Relaxed structures from a DFT study of Ni at the coincidence interface of Rh(111) with Al-terminated α-Al2O3(0001)

They can include metastable forms and reference structures, such as a clean host or a free molecule. Learned potentials proposed many of the starting structures, and made any amorphous part.

A slab (Al32NiO48Rh83, net moment 10.7 μB), relaxed in r2SCAN with the first 28 atoms held:
164
Lattice="8.0621 4.6547 0 -8.0621 4.6547 0 0 0 35.74" pbc="T T F"
O 1.308 0.843 13.251
O 2.65 3.039 13.251
O 0.077 3.103 13.251
O -2.723 3.17 13.251
O 5.34 3.17 13.251
O -3.954 5.43 13.251
O -1.381 5.367 13.251
O 4.108 5.43 13.251
O 6.681 5.367 13.251
O 1.308 5.497 13.251
O 2.65 7.694 13.251
O 0.077 7.757 13.251
Al -1.342 2.328 13.843
Al -5.373 4.655 13.843
Al 2.689 4.655 13.843
Al -1.342 6.983 13.843
Rh 0.012 1.548 16.164
Rh 2.687 1.564 16.164
Rh -4.019 3.876 16.164
Rh -1.344 3.891 16.164
Rh 1.336 3.872 16.164
Rh 4.043 3.876 16.164
Rh 6.718 3.891 16.164
Rh -2.695 6.199 16.164
Rh 0.012 6.203 16.164
Rh 2.687 6.219 16.164
Rh 5.367 6.199 16.164
Rh 1.336 8.527 16.164
Al 0.001 0.001 6.5
Al -4.03 2.328 6.5
Al 4.032 2.328 6.5
Al 0.001 4.655 6.5
O 2.576 1.531 6.708
O 0.04 1.66 6.708
O 1.419 3.792 6.708
O -1.455 3.859 6.708
O 6.607 3.859 6.708
O -3.991 3.988 6.708
O 4.07 3.988 6.708
O -2.612 6.12 6.708
O 5.451 6.12 6.708
O 2.576 6.186 6.708
O 0.04 6.315 6.708
O 1.42 8.447 6.708
Al -1.342 2.328 7.623
Al -5.373 4.655 7.623
Al 2.689 4.655 7.623
Al -1.342 6.983 7.623
Al 1.345 2.328 7.877
Al -2.686 4.655 7.877
Al 5.376 4.655 7.877
Al 1.345 6.983 7.877
O -1.342 0.876 8.885
O -2.6 3.054 8.885
O -0.085 3.055 8.885
O -5.373 3.203 8.885
O 2.689 3.203 8.885
O -6.631 5.381 8.885
O -4.116 5.382 8.885
O 1.431 5.381 8.885
O 3.946 5.382 8.885
O -1.342 5.531 8.885
O -2.6 7.708 8.885
O -0.085 7.709 8.885
Al 0.001 0.001 9.773
Al -4.03 2.328 9.773
Al 4.032 2.328 9.773
Al 0.001 4.655 9.773
Al -1.342 2.328 10.22
Al -5.373 4.655 10.22
Al 2.689 4.655 10.22
Al -1.342 6.983 10.22
O 0.011 1.448 11.091
O 2.774 1.613 11.091
O -4.02 3.776 11.091
O 4.042 3.776 11.091
O -1.257 3.94 11.091
O 1.25 3.923 11.091
O 6.805 3.94 11.091
O 0.011 6.103 11.09
O -2.781 6.251 11.091
O 2.774 6.268 11.091
O 5.281 6.251 11.091
O 1.25 8.578 11.091
Al 1.345 2.328 12.083
Al -2.686 4.655 12.083
Al 5.376 4.656 12.083
Al 1.345 6.983 12.083
Al 0.001 0.001 12.347
Al -4.03 2.328 12.347
Al 4.033 2.328 12.347
Al 0.001 4.655 12.347
Rh -1.343 0.789 18.325
Rh -5.374 3.116 18.326
Rh -2.677 3.095 18.325
Rh -0.012 3.098 18.326
Rh 2.688 3.116 18.326
Rh -6.709 5.423 18.327
Rh -4.043 5.425 18.326
Rh -1.343 5.443 18.326
Rh 1.354 5.422 18.326
Rh 4.019 5.425 18.325
Rh -2.677 7.75 18.326
Rh -0.012 7.753 18.326
Rh -1.345 2.326 20.516
Rh 1.342 2.327 20.499
Rh 4.03 2.327 20.5
Rh -5.375 4.654 20.516
Rh -2.689 4.655 20.5
Rh -0.001 4.654 20.5
Rh 2.685 4.653 20.518
Rh 5.374 4.655 20.5
Rh -1.345 6.982 20.516
Rh 1.343 6.981 20.499
Rh 4.03 6.981 20.5
Rh 0 9.308 20.501
Rh -0.001 1.55 22.708
Rh 2.686 1.551 22.708
Rh -4.031 3.878 22.708
Rh -1.345 3.879 22.708
Rh 1.341 3.877 22.712
Rh 4.03 3.878 22.708
Rh 6.718 3.879 22.708
Rh -2.688 6.208 22.712
Rh -0.001 6.205 22.708
Rh 2.686 6.205 22.708
Rh 5.374 6.206 22.713
Rh 1.345 8.532 22.712
Rh -1.344 0.775 24.914
Rh 1.343 0.777 24.913
Rh -2.688 3.103 24.914
Rh 0.001 3.104 24.907
Rh 2.688 3.102 24.914
Rh -4.034 5.428 24.914
Rh -1.343 5.429 24.913
Rh 1.344 5.431 24.914
Rh 4.029 5.429 24.915
Rh -2.688 7.753 24.907
Rh -0.004 7.756 24.913
Rh 2.683 7.759 24.907
Rh -1.356 2.32 27.1
Rh 1.339 2.327 27.091
Rh 4.032 2.328 27.092
Rh -5.377 4.651 27.097
Rh -2.689 4.652 27.09
Rh -0.002 4.65 27.091
Rh 2.687 4.654 27.096
Rh 5.373 4.664 27.094
Rh 8.06 4.654 27.091
Rh -1.348 6.982 27.097
Rh 1.345 6.982 27.092
Rh 4.039 6.976 27.094
Rh -0.024 1.549 29.241
Rh 2.684 1.55 29.247
Rh -4.023 3.861 29.241
Rh -1.358 3.859 29.241
Rh 1.341 3.877 29.246
Rh 4.037 3.897 29.241
Rh 6.707 3.895 29.24
Rh -2.689 6.206 29.246
Rh -0.002 6.204 29.247
Rh 2.706 6.202 29.241
Ni 5.373 6.205 29.222
Rh 1.343 8.532 29.246
